Relaxed point defects in CdCuSiLiSe4 (I-4)

Each is one defect in a periodic cell, named by the atoms that it adds and removes. Nearby atoms may have rearranged, and its site needn't be the most stable one. Unless it was free, the lattice is the bulk crystal's, which may come from another functional.

One Se vacancy (Cd6Cu6Li6Se23Si6, charge +2), relaxed in r2SCAN+rVV10:
47
Lattice="-8.7705 2.9235 -5.3907 -2.9235 8.7705 5.3907 2.9235 8.7705 -5.3907" pbc="T T T"
Si -5.83 8.793 -8.102
Li -2.789 11.553 -8.027
Si -6.199 14.954 -7.721
Se -7.1 7.341 -6.867
Se -4.601 10.26 -6.842
Se -7.062 13.175 -6.751
Cu -5.465 6.147 -5.718
Cd -2.966 8.771 -5.372
Cd -8.707 8.858 -5.436
Cu -0.104 11.643 -5.412
Cu -5.821 17.477 -5.378
Cu -5.771 11.693 -5.338
Cd -2.881 14.538 -5.277
Se -7.305 10.486 -3.972
Se -4.417 7.104 -3.893
Se 1.465 7.149 -3.9
Se -1.504 10.443 -3.938
Se -4.386 12.952 -3.876
Se -7.316 16.29 -3.943
Si -2.913 5.839 -2.704
Li -0.066 8.814 -2.667
Li -5.829 8.877 -2.715
Si -8.783 11.679 -2.712
Si -2.915 11.699 -2.659
Si -2.975 17.529 -2.705
Li -5.896 14.591 -2.603
Se -4.188 4.401 -1.45
Se -9.957 10.094 -1.532
Se -1.716 1.454 -1.447
Se -7.438 7.264 -1.425
Se -1.705 7.286 -1.412
Se -4.135 10.238 -1.411
Se -7.547 13.029 -1.354
Se -1.639 13.156 -1.428
Se -4.187 16.103 -1.408
Cd -0.273 17.097 -0.466
Cu -2.935 8.747 0.019
Cd -5.765 11.671 0.037
Cu -2.863 14.67 -0.006
Cd -0.09 11.701 0.109
Se -1.351 4.056 1.262
Se -7.291 9.995 1.379
Se -4.38 13.419 1.411
Se -4.412 7.536 1.456
Se -1.496 9.983 1.474
Li -2.919 5.744 2.519
Li -2.959 11.709 2.67

One Se vacancy (Cd6Cu6Li6Se23Si6), relaxed in r2SCAN+rVV10:
47
Lattice="-8.7705 2.9235 -5.3907 -2.9235 8.7705 5.3907 2.9235 8.7705 -5.3907" pbc="T T T"
Si -5.952 14.319 -8.334
Si -5.844 8.804 -8.166
Li -2.759 11.451 -8.098
Se -7.12 7.368 -6.884
Se -4.628 10.242 -6.851
Se -7.212 13.06 -6.841
Cu -5.471 6.146 -5.753
Cd -2.96 8.786 -5.395
Cu -5.942 11.651 -5.37
Cd -2.992 14.645 -5.421
Cd -8.536 3.567 -4.818
Se 1.63 7.183 -4.112
Se -1.48 10.436 -3.978
Se -4.377 12.882 -3.999
Se -7.317 16.276 -3.987
Se -4.423 7.124 -3.919
Se -7.406 10.417 -3.885
Li -0.041 8.635 -2.77
Li -5.794 14.608 -2.755
Si -2.95 5.828 -2.711
Si -2.932 11.662 -2.71
Si -2.856 17.501 -2.666
Li -5.968 8.736 -2.594
Si -8.804 11.724 -2.622
Li 0.074 14.693 -2.456
Se -7.665 7.069 -1.601
Se -4.253 4.391 -1.506
Se -1.644 1.409 -1.37
Se -1.715 7.248 -1.412
Se -4.158 10.206 -1.436
Se -7.412 13.122 -1.446
Se -1.724 13.113 -1.412
Se -4.188 16.105 -1.43
Se -10.055 10.534 -1.122
Cu -2.974 2.938 -0.071
Cu -8.82 8.701 -0.147
Cu -2.935 8.742 0.041
Cd -5.781 11.661 0.041
Cd -0.013 11.669 -0.021
Cu -2.893 14.692 -0.001
Cd -0.058 5.794 0.052
Se -7.222 9.875 1.333
Se -1.554 4.141 1.443
Se -4.384 13.421 1.417
Se -4.37 7.44 1.461
Se -1.454 10.015 1.457
Li -2.979 11.669 2.684

One Se vacancy (Cd6Cu6Li6Se23Si6, charge -2), loosely relaxed in r2SCAN+rVV10:
47
Lattice="-8.7705 2.9235 -5.3907 -2.9235 8.7705 5.3907 2.9235 8.7705 -5.3907" pbc="T T T"
Si -5.913 8.652 -8.077
Se -6.815 13.284 -7.152
Se -4.612 10.124 -6.848
Se -7.094 7.217 -6.68
Cu -5.817 11.78 -5.557
Cd -8.544 14.523 -5.597
Cd -3.033 8.64 -5.365
Cu -5.932 17.739 -5.252
Cd -7.911 3.268 -4.891
Cu -6.825 5.627 -4.46
Se -7.3 10.461 -4.15
Se -4.539 6.825 -4.064
Se 1.658 7.055 -4.073
Se -1.527 10.408 -4.023
Se -4.34 12.942 -4.021
Se -7.317 16.239 -3.956
Si -8.464 6.181 -2.989
Li 0.183 8.778 -2.863
Li -5.979 3.037 -2.809
Li -5.914 8.705 -2.815
Si -8.725 11.631 -2.781
Si -2.999 5.779 -2.735
Si -2.942 11.657 -2.737
Li -5.878 14.528 -2.682
Li -0.113 14.672 -2.618
Si -2.884 17.59 -2.568
Se -1.755 7.326 -1.582
Se -4.23 10.213 -1.503
Se -10.027 10.263 -1.536
Se -4.232 4.384 -1.402
Se -1.718 13.041 -1.387
Se -7.608 13.091 -1.446
Se -4.168 16.054 -1.41
Se -7.566 7.525 -1.27
Se -1.569 1.282 -1.188
Cd -0.116 5.857 -0.106
Cd -5.903 11.679 -0.052
Cu -2.873 2.915 -0.017
Cd -5.875 5.974 -0.032
Cu -2.918 8.8 -0.031
Cu -2.91 14.603 0.077
Se -1.338 10.028 1.303
Se -1.573 4.332 1.443
Se -4.408 7.596 1.459
Se -4.409 13.301 1.46
Se -7.269 10.094 1.584
Li -2.91 11.554 2.789

One Se vacancy (Cd6Cu6Li6Se23Si6, charge -1, atomic moments summing to 0.6 μB), loosely relaxed in r2SCAN+rVV10:
47
Lattice="-8.7705 2.9235 -5.3907 -2.9235 8.7705 5.3907 2.9235 8.7705 -5.3907" pbc="T T T"
Si -5.858 8.684 -8.084
Se -6.823 13.221 -7.141
Se -4.587 10.154 -6.836
Se -7.098 7.281 -6.719
Cd -8.546 14.513 -5.584
Cu -5.819 11.765 -5.501
Cd -3.003 8.666 -5.355
Cu -5.886 17.618 -5.329
Cd -8.241 3.318 -5.058
Cu -6.767 5.547 -4.594
Se -4.54 6.871 -4.056
Se 1.678 7.084 -4.071
Se -7.323 10.517 -4.055
Se -1.52 10.431 -4.001
Se -4.367 12.96 -3.965
Se -7.295 16.214 -3.946
Si -8.445 6.008 -3.023
Li -5.925 2.941 -2.834
Li 0.128 8.744 -2.843
Li -5.864 8.768 -2.793
Si -3.008 5.801 -2.731
Si -8.771 11.679 -2.701
Si -2.934 11.679 -2.712
Li -5.921 14.524 -2.577
Li -0.04 14.62 -2.624
Si -2.878 17.55 -2.608
Se -1.772 7.338 -1.554
Se -4.214 10.244 -1.464
Se -4.246 4.373 -1.433
Se -7.526 7.432 -1.402
Se -10.048 10.276 -1.432
Se -1.681 13.058 -1.383
Se -4.155 16.067 -1.396
Se -1.603 1.362 -1.28
Se -7.726 13.138 -1.28
Cd -0.079 5.926 -0.101
Cu -2.903 2.935 -0.006
Cd -5.881 5.938 -0.015
Cu -2.929 8.801 0
Cd -5.888 11.716 -0.037
Cu -2.876 14.634 0.059
Se -1.357 10.042 1.338
Se -1.453 4.259 1.392
Se -4.41 13.359 1.444
Se -4.384 7.545 1.462
Se -7.248 10.02 1.493
Li -2.916 11.635 2.724

One Se vacancy (Cd6Cu6Li6Se23Si6, charge +1, atomic moments summing to 0.5 μB), relaxed in r2SCAN+rVV10:
47
Lattice="-8.7705 2.9235 -5.3907 -2.9235 8.7705 5.3907 2.9235 8.7705 -5.3907" pbc="T T T"
Si -5.835 8.793 -8.087
Li -2.857 11.624 -8.086
Si -5.827 14.578 -8.073
Se -7.106 7.353 -6.841
Se -4.606 10.264 -6.838
Se -7.102 13.174 -6.782
Cu -5.469 6.135 -5.707
Cd -8.773 8.801 -5.37
Cd -2.951 8.804 -5.373
Cu -5.847 11.72 -5.376
Cu -0.066 11.73 -5.382
Cd -2.94 14.623 -5.348
Cu -5.821 17.498 -5.345
Se -1.47 4.641 -3.955
Se -7.31 10.463 -3.957
Se -4.402 7.123 -3.904
Se 1.455 7.135 -3.901
Se -1.485 10.46 -3.94
Se -4.375 12.938 -3.927
Se -7.334 16.299 -3.945
Li 0.019 14.498 -2.778
Si -2.931 5.846 -2.688
Si -8.778 11.68 -2.716
Si -2.925 11.7 -2.677
Li -5.882 14.587 -2.66
Si -2.957 17.53 -2.691
Li -5.886 8.805 -2.644
Li -0.034 8.825 -2.634
Se -4.215 4.41 -1.452
Se -9.956 10.135 -1.483
Se -1.731 1.47 -1.421
Se -7.52 7.277 -1.416
Se -1.704 7.285 -1.405
Se -4.142 10.227 -1.425
Se -7.523 13.043 -1.373
Se -1.681 13.152 -1.41
Se -4.198 16.105 -1.413
Cd -0.252 17.163 -0.404
Cu -2.937 8.75 0.038
Cd -5.76 11.666 0.029
Cd -0.033 11.693 0.029
Cu -2.899 14.666 0.01
Se -1.391 4.1 1.359
Se -7.28 10.008 1.405
Se -4.402 7.518 1.482
Se -1.47 10.006 1.464
Li -2.949 11.707 2.701

One Se vacancy (Cd6Cu6Li6Se23Si6, charge +2), relaxed in HSE06:
47
Lattice="-8.7705 2.9235 -5.3907 -2.9235 8.7705 5.3907 2.9235 8.7705 -5.3907" pbc="T T T"
Si -5.819 8.798 -8.106
Li -2.772 11.525 -8.027
Si -6.215 14.97 -7.704
Se -7.102 7.363 -6.89
Se -4.589 10.244 -6.847
Se -7.079 13.186 -6.775
Cu -5.478 6.141 -5.709
Cd -2.955 8.778 -5.372
Cd -8.703 8.865 -5.443
Cu -0.109 11.641 -5.411
Cu -5.818 17.479 -5.369
Cu -5.768 11.697 -5.337
Cd -2.879 14.537 -5.279
Se -1.477 4.645 -3.961
Se -7.32 10.486 -3.958
Se -4.392 7.115 -3.89
Se 1.482 7.15 -3.891
Se -1.525 10.444 -3.923
Se -4.362 12.953 -3.861
Se -7.331 16.276 -3.935
Si -2.924 5.836 -2.699
Li -0.078 8.806 -2.681
Li -5.82 8.883 -2.724
Si -8.783 11.677 -2.701
Si -2.976 17.521 -2.691
Si -2.913 11.7 -2.645
Li -5.895 14.584 -2.608
Se -1.708 1.447 -1.468
Se -4.202 4.402 -1.466
Se -7.434 7.257 -1.453
Se -9.961 10.099 -1.542
Se -1.707 7.271 -1.427
Se -4.145 10.252 -1.418
Se -7.542 13.018 -1.365
Se -1.63 13.148 -1.44
Se -4.202 16.108 -1.417
Cd -0.27 17.101 -0.461
Cu -2.934 8.75 0.019
Cd -5.765 11.678 0.036
Cu -2.87 14.667 -0.003
Cd -0.095 11.705 0.108
Se -1.338 4.068 1.283
Se -7.255 9.99 1.388
Se -4.432 7.536 1.463
Se -1.471 9.986 1.485
Li -2.928 5.754 2.519
Li -2.954 11.711 2.664

One Se vacancy (Cd6Cu6Li6Se23Si6, charge +1, atomic moments summing to 0.5 μB), loosely relaxed in HSE06:
47
Lattice="-8.7705 2.9235 -5.3907 -2.9235 8.7705 5.3907 2.9235 8.7705 -5.3907" pbc="T T T"
Si -5.823 8.795 -8.097
Li -2.836 11.591 -8.071
Si -5.859 14.601 -8.052
Se -7.108 7.378 -6.864
Se -4.601 10.248 -6.844
Se -7.115 13.18 -6.801
Cu -5.483 6.132 -5.699
Cd -8.771 8.803 -5.375
Cd -2.946 8.808 -5.372
Cu -5.845 11.722 -5.372
Cu -0.063 11.728 -5.383
Cd -2.938 14.621 -5.35
Cu -5.823 17.5 -5.342
Se -1.488 4.635 -3.941
Se -4.38 7.129 -3.898
Se 1.471 7.138 -3.891
Se -7.327 10.456 -3.945
Se -1.502 10.461 -3.928
Se -4.353 12.941 -3.913
Se -7.346 16.282 -3.937
Li 0.012 14.508 -2.774
Si -2.936 5.842 -2.686
Li -5.883 8.801 -2.65
Si -8.774 11.684 -2.712
Si -2.923 11.7 -2.667
Li -5.878 14.581 -2.661
Si -2.958 17.525 -2.684
Li -0.043 8.82 -2.644
Se -4.225 4.415 -1.466
Se -9.956 10.153 -1.494
Se -1.721 1.459 -1.443
Se -7.52 7.268 -1.434
Se -1.705 7.271 -1.421
Se -4.152 10.24 -1.436
Se -7.52 13.034 -1.383
Se -1.673 13.139 -1.42
Se -4.208 16.116 -1.422
Cd -0.248 17.167 -0.396
Cu -2.935 8.755 0.038
Cd -5.762 11.671 0.027
Cd -0.027 11.693 0.023
Cu -2.905 14.664 0.011
Se -1.385 4.116 1.38
Se -7.251 10.007 1.413
Se -4.42 7.517 1.49
Se -1.447 10.012 1.476
Li -2.943 11.71 2.692

One Se vacancy (Cd6Cu6Li6Se23Si6), relaxed in HSE06:
47
Lattice="-8.7705 2.9235 -5.3907 -2.9235 8.7705 5.3907 2.9235 8.7705 -5.3907" pbc="T T T"
Si -5.946 14.313 -8.344
Si -5.835 8.807 -8.154
Li -2.737 11.424 -8.084
Se -7.131 7.388 -6.9
Se -4.618 10.237 -6.857
Se -7.21 13.074 -6.865
Cu -5.481 6.146 -5.746
Cd -2.953 8.789 -5.402
Cu -5.942 11.659 -5.365
Cd -2.987 14.637 -5.426
Cd -8.56 3.559 -4.824
Se 1.648 7.181 -4.084
Se -1.48 4.647 -3.965
Se -1.501 10.434 -3.963
Se -4.352 12.885 -3.982
Se -7.338 16.274 -3.978
Se -4.392 7.129 -3.912
Se -7.426 10.411 -3.872
Li -0.039 8.643 -2.773
Li -5.799 14.605 -2.764
Si -2.953 5.823 -2.705
Si -2.93 11.663 -2.696
Si -2.851 17.504 -2.656
Li -5.968 8.728 -2.608
Si -8.804 11.721 -2.612
Li 0.072 14.701 -2.457
Se -7.659 7.048 -1.627
Se -4.261 4.395 -1.521
Se -4.171 10.211 -1.455
Se -7.413 13.111 -1.456
Se -4.194 16.113 -1.452
Se -1.643 1.411 -1.382
Se -1.715 7.244 -1.434
Se -1.712 13.107 -1.422
Se -10.07 10.561 -1.121
Cu -8.821 8.701 -0.155
Cu -2.974 2.947 -0.06
Cd -0.064 5.798 0.049
Cu -2.937 8.745 0.045
Cd -5.781 11.661 0.033
Cd -0.007 11.664 -0.026
Cu -2.894 14.697 0
Se -7.195 9.873 1.344
Se -1.533 4.148 1.469
Se -4.393 7.432 1.474
Se -1.435 10.018 1.477
Li -2.98 11.672 2.678

One Se vacancy (Cd6Cu6Li6Se23Si6, charge -1, atomic moments summing to 0.6 μB), relaxed in HSE06:
47
Lattice="-8.7705 2.9235 -5.3907 -2.9235 8.7705 5.3907 2.9235 8.7705 -5.3907" pbc="T T T"
Si -5.861 8.678 -8.079
Se -6.845 13.235 -7.14
Se -4.594 10.144 -6.856
Se -7.098 7.287 -6.735
Cd -8.552 14.516 -5.575
Cu -5.819 11.771 -5.494
Cd -2.998 8.674 -5.367
Cu -5.888 17.623 -5.334
Cd -8.252 3.29 -5.064
Cu -6.769 5.537 -4.575
Se -4.508 6.882 -4.055
Se 1.697 7.089 -4.048
Se -1.537 10.425 -3.986
Se -7.334 10.499 -4.047
Se -1.514 4.582 -3.937
Se -4.345 12.967 -3.947
Se -7.31 16.215 -3.935
Si -8.473 5.997 -3.009
Li -5.91 2.916 -2.826
Li 0.13 8.746 -2.849
Li -5.865 8.759 -2.796
Si -3.003 5.811 -2.724
Si -8.755 11.681 -2.706
Si -2.932 11.68 -2.704
Li -5.926 14.526 -2.585
Li -0.036 14.629 -2.626
Si -2.876 17.549 -2.596
Se -1.76 7.335 -1.565
Se -4.252 4.387 -1.454
Se -10.048 10.303 -1.452
Se -4.223 10.252 -1.484
Se -7.528 7.415 -1.425
Se -1.67 13.052 -1.398
Se -4.161 16.07 -1.413
Se -1.597 1.361 -1.298
Se -7.724 13.137 -1.292
Cd -0.07 5.925 -0.109
Cu -2.901 2.941 -0.004
Cd -5.882 5.938 -0.02
Cu -2.933 8.805 0.007
Cd -5.893 11.714 -0.044
Cu -2.875 14.632 0.065
Se -1.437 4.276 1.41
Se -1.338 10.042 1.359
Se -4.405 7.539 1.478
Se -7.223 10.018 1.504
Li -2.914 11.64 2.715

One Se vacancy (Cd6Cu6Li6Se23Si6, charge -2), relaxed in HSE06:
47
Lattice="-8.7705 2.9235 -5.3907 -2.9235 8.7705 5.3907 2.9235 8.7705 -5.3907" pbc="T T T"
Si -5.92 8.653 -8.068
Se -6.83 13.302 -7.157
Se -4.613 10.109 -6.862
Se -7.1 7.224 -6.705
Cu -5.818 11.786 -5.554
Cd -8.547 14.526 -5.591
Cd -3.023 8.646 -5.375
Cu -5.94 17.751 -5.247
Cd -7.9 3.24 -4.895
Cu -6.815 5.615 -4.439
Se -4.507 6.838 -4.06
Se 1.675 7.054 -4.059
Se -7.314 10.449 -4.146
Se -1.543 10.401 -4.001
Se -4.32 12.944 -4.001
Se -7.342 16.241 -3.938
Si -8.48 6.179 -2.977
Li 0.192 8.777 -2.87
Li -5.969 3.014 -2.805
Li -5.922 8.698 -2.818
Si -8.71 11.629 -2.779
Si -2.996 5.789 -2.726
Si -2.941 11.655 -2.724
Li -5.881 14.533 -2.693
Li -0.113 14.679 -2.621
Si -2.885 17.59 -2.561
Se -1.742 7.322 -1.594
Se -10.03 10.277 -1.56
Se -4.24 10.216 -1.522
Se -7.605 13.097 -1.46
Se -4.241 4.397 -1.42
Se -1.708 13.034 -1.402
Se -4.173 16.059 -1.428
Se -7.572 7.522 -1.282
Se -1.563 1.278 -1.209
Cd -0.11 5.857 -0.117
Cd -5.91 11.679 -0.063
Cu -2.87 2.919 -0.011
Cd -5.88 5.976 -0.036
Cu -2.92 8.802 -0.024
Cu -2.914 14.602 0.082
Se -1.313 10.023 1.324
Se -1.555 4.35 1.459
Se -4.43 7.591 1.474
Se -4.443 13.294 1.47
Se -7.243 10.097 1.591
Li -2.91 11.553 2.774
